Relaxed surfaces of InLiMg (P3m1)

Miller indices refer to the conventional cell with roughly a = 4.9 Å, c = 3.0 Å. A slab's termination, or an adsorbate's site, needn't be the most stable one. Unless it was free, the lattice is the bulk crystal's, which may come from another functional.

A (01-11) slab (4 In, 4 Li and 4 Mg atoms), relaxed in RPBE with the first 6 atoms held:
12
Lattice="4.8821 0 0 -2.441 5.304 0 0 0 22.2899" pbc="T T F"
Li 2.441 1.731 5.881
In 0 0.17 6.081
Mg 0 3.602 6.115
Li 2.441 3.594 8.473
Mg 2.441 0.161 8.609
In 0 2.046 8.764
Li 0 0.224 11.093
Mg 2.441 2.045 11.171
In 0 3.948 11.353
Li 0 2.046 13.681
Mg 2.441 3.973 13.709
In 2.441 0.489 13.944

A (01-11) slab with Cl added as an adsorbate (1 Cl, 12 In, 12 Li and 12 Mg atoms), relaxed in RPBE with the first 18 atoms held:
37
Lattice="-7.3231 5.304 0 -7.3231 -5.304 0 0 0 22.2899" pbc="T T F"
Li -12.205 1.731 5.881
Li -7.323 1.731 5.881
Li -2.441 1.731 5.881
In -7.323 -5.134 6.081
Mg -12.205 -1.702 6.115
Mg -7.323 -1.702 6.115
Mg -2.441 -1.702 6.115
In -9.764 0.17 6.081
In -4.882 0.17 6.081
Li -9.764 -1.71 8.473
Li -4.882 -1.71 8.473
Li -7.323 3.594 8.473
Mg -12.205 0.161 8.609
Mg -7.323 0.161 8.609
Mg -2.441 0.161 8.609
In -7.323 -3.258 8.764
In -9.764 2.046 8.764
In -4.882 2.046 8.764
Li -14.516 -0.04 11.039
Mg -7.397 2.133 11.137
Mg -9.389 -3.334 11.151
In -11.953 -1.692 11.175
Li -4.842 0.382 11.195
Mg -5.299 -2.962 11.298
In -2.609 -1.414 11.426
Li -10.085 0.649 11.442
In -7.541 -0.933 11.62
In -12.509 0.061 13.468
Mg -9.888 -1.426 13.708
In -2.826 0.788 13.908
Li -5.343 2.428 13.88
Mg -7.942 4.102 13.851
Li -7.269 -3.255 14.024
Mg -5.553 -0.512 13.998
In -8.133 1.074 13.996
Li -10.814 2.416 14.294
Cl -5.479 -2.358 15.561

A (01-11) slab with Cl added as an adsorbate (1 Cl, 12 In, 12 Li and 12 Mg atoms), relaxed in RPBE with the first 18 atoms held:
37
Lattice="-7.3231 5.304 0 -7.3231 -5.304 0 0 0 22.2899" pbc="T T F"
In -12.205 0.511 5.868
In -7.323 0.511 5.868
In -2.441 0.511 5.868
Mg -9.764 -1.291 6.103
Mg -4.882 -1.291 6.103
Mg -7.323 4.013 6.103
Li -7.323 -3.239 6.176
Li -9.764 2.065 6.176
Li -4.882 2.065 6.176
In -12.205 -1.324 8.473
In -7.323 -1.324 8.473
In -2.441 -1.324 8.473
Mg -9.764 -3.209 8.628
Mg -4.882 -3.209 8.628
Mg -7.323 2.095 8.628
Li -7.323 -5.08 8.764
Li -9.764 0.224 8.764
Li -4.882 0.224 8.764
Li -7.314 3.715 10.923
In -9.727 2.165 11.007
In -4.898 2.167 11
Mg -7.306 0.244 11.087
Mg -12.184 0.258 11.331
Mg -2.455 0.256 11.33
In -7.321 -3.252 11.366
Li -4.905 -1.656 11.464
Li -9.729 -1.635 11.459
In -7.321 4.906 13.456
Li -7.334 1.972 13.589
In -9.961 0.501 13.727
In -4.724 0.483 13.704
Mg -11.958 -1.759 13.754
Mg -2.694 -1.744 13.762
Mg -7.345 -1.117 13.779
Li -9.198 -3.653 14.462
Li -5.492 -3.634 14.473
Cl -7.365 -2.607 15.705

A (01-11) slab with Cl added as an adsorbate (1 Cl, 12 In, 12 Li and 12 Mg atoms), relaxed in RPBE with the first 18 atoms held:
37
Lattice="-7.3231 5.304 0 -7.3231 -5.304 0 0 0 22.2899" pbc="T T F"
In -12.205 0.511 5.868
In -7.323 0.511 5.868
In -2.441 0.511 5.868
Mg -9.764 -1.291 6.103
Mg -4.882 -1.291 6.103
Mg -7.323 4.013 6.103
Li -7.323 -3.239 6.176
Li -9.764 2.065 6.176
Li -4.882 2.065 6.176
In -12.205 -1.324 8.473
In -7.323 -1.324 8.473
In -2.441 -1.324 8.473
Mg -9.764 -3.209 8.628
Mg -4.882 -3.209 8.628
Mg -7.323 2.095 8.628
Li -7.323 -5.08 8.764
Li -9.764 0.224 8.764
Li -4.882 0.224 8.764
In -4.882 2.175 10.855
In -7.402 -3.194 11.145
In -9.685 2.11 11.145
Li -4.882 -1.645 11.248
Li -9.82 -1.547 11.169
Li -7.267 3.757 11.169
Mg -7.309 0.162 11.284
Mg -2.455 0.162 11.284
Mg -12.205 0.405 11.378
In -4.882 0.586 13.413
Mg -12.205 -1.714 13.57
In -9.605 0.012 13.704
In -0.159 0.012 13.704
Li -9.576 -3.259 13.778
Mg -6.836 -1.786 13.834
Mg -2.928 -1.786 13.834
Li -7.512 2.045 13.778
Li -12.205 0.981 14.837
Cl -4.882 -2.199 15.618

A (01-11) slab with OH added as an adsorbate (1 H, 12 In, 12 Li, 12 Mg and 1 O atoms), relaxed in RPBE with the first 18 atoms held:
38
Lattice="-7.3231 5.304 0 -7.3231 -5.304 0 0 0 22.2899" pbc="T T F"
In -12.205 0.511 5.868
In -7.323 0.511 5.868
In -2.441 0.511 5.868
Mg -9.764 -1.291 6.103
Mg -4.882 -1.291 6.103
Mg -7.323 4.013 6.103
Li -7.323 -3.239 6.176
Li -9.764 2.065 6.176
Li -4.882 2.065 6.176
In -12.205 -1.324 8.473
In -7.323 -1.324 8.473
In -2.441 -1.324 8.473
Mg -9.764 -3.209 8.628
Mg -4.882 -3.209 8.628
Mg -7.323 2.095 8.628
Li -7.323 -5.08 8.764
Li -9.764 0.224 8.764
Li -4.882 0.224 8.764
Li -7.369 3.72 10.917
In -9.773 2.152 11.011
In -4.947 2.167 11.009
Mg -7.351 0.241 11.074
In -7.369 -3.228 11.334
Mg -12.243 0.271 11.348
Mg -2.488 0.269 11.343
Li -9.788 -1.611 11.442
Li -4.941 -1.63 11.444
Li -7.369 1.977 13.547
In -7.364 4.879 13.453
In -10.024 0.52 13.746
In -4.723 0.511 13.73
Mg -11.988 -1.751 13.77
Mg -2.746 -1.746 13.766
Mg -7.382 -1.064 13.775
Li -8.963 -3.517 14.456
Li -5.791 -3.502 14.464
O -7.384 -2.553 15.124
H -7.389 -2.257 16.049

A (01-11) slab with OH added as an adsorbate (1 H, 12 In, 12 Li, 12 Mg and 1 O atoms), relaxed in RPBE with the first 18 atoms held:
38
Lattice="-7.3231 5.304 0 -7.3231 -5.304 0 0 0 22.2899" pbc="T T F"
Li -12.205 1.731 5.881
Li -7.323 1.731 5.881
Li -2.441 1.731 5.881
In -7.323 -5.134 6.081
Mg -12.205 -1.702 6.115
Mg -7.323 -1.702 6.115
Mg -2.441 -1.702 6.115
In -9.764 0.17 6.081
In -4.882 0.17 6.081
Li -9.764 -1.71 8.473
Li -4.882 -1.71 8.473
Li -7.323 3.594 8.473
Mg -12.205 0.161 8.609
Mg -7.323 0.161 8.609
Mg -2.441 0.161 8.609
In -7.323 -3.258 8.764
In -9.764 2.046 8.764
In -4.882 2.046 8.764
Li -9.593 -0.063 11.032
Li -7.264 -4.921 11.205
Mg -9.824 -3.167 11.157
In -7.019 -1.711 11.187
Mg -11.779 1.945 11.174
Mg -7.739 2.34 11.256
In -12.358 -1.408 11.421
Li -5.203 0.666 11.45
In -2.658 -0.91 11.605
In -7.604 0.041 13.468
Mg -4.97 -1.445 13.712
Li -7.8 -2.858 13.886
Mg -10.394 -1.161 13.863
In -12.598 0.814 13.932
Mg -0.727 -0.467 14.012
In -3.343 1.122 14.017
Li -9.472 2.168 14.084
Li -6.191 2.523 14.255
O -7.936 3.089 14.978
H -7.987 3.137 15.945

A (01-11) slab (12 In, 12 Li and 12 Mg atoms), relaxed in RPBE with the first 18 atoms held:
36
Lattice="-7.3231 5.304 0 -7.3231 -5.304 0 0 0 22.2899" pbc="T T F"
In -12.205 0.511 5.868
In -7.323 0.511 5.868
In -2.441 0.511 5.868
Mg -9.764 -1.291 6.103
Mg -4.882 -1.291 6.103
Mg -7.323 4.013 6.103
Li -7.323 -3.239 6.176
Li -9.764 2.065 6.176
Li -4.882 2.065 6.176
In -12.205 -1.324 8.473
In -7.323 -1.324 8.473
In -2.441 -1.324 8.473
Mg -9.764 -3.209 8.628
Mg -4.882 -3.209 8.628
Mg -7.323 2.095 8.628
Li -7.323 -5.08 8.764
Li -9.764 0.224 8.764
Li -4.882 0.224 8.764
In -7.322 -3.212 11.05
In -9.77 2.09 11.052
In -4.88 2.09 11.05
Mg -12.208 0.23 11.214
Mg -7.324 0.235 11.216
Mg -2.439 0.232 11.215
Li -9.763 -1.623 11.32
Li -4.884 -1.62 11.317
Li -7.325 3.673 11.323
In -7.323 -5.08 13.734
Mg -12.204 -1.638 13.682
Mg -7.322 -1.635 13.681
Mg -2.443 -1.637 13.683
In -9.764 0.228 13.739
In -4.882 0.231 13.738
Li -9.763 -3.508 13.915
Li -4.882 -3.508 13.91
Li -7.324 1.795 13.92
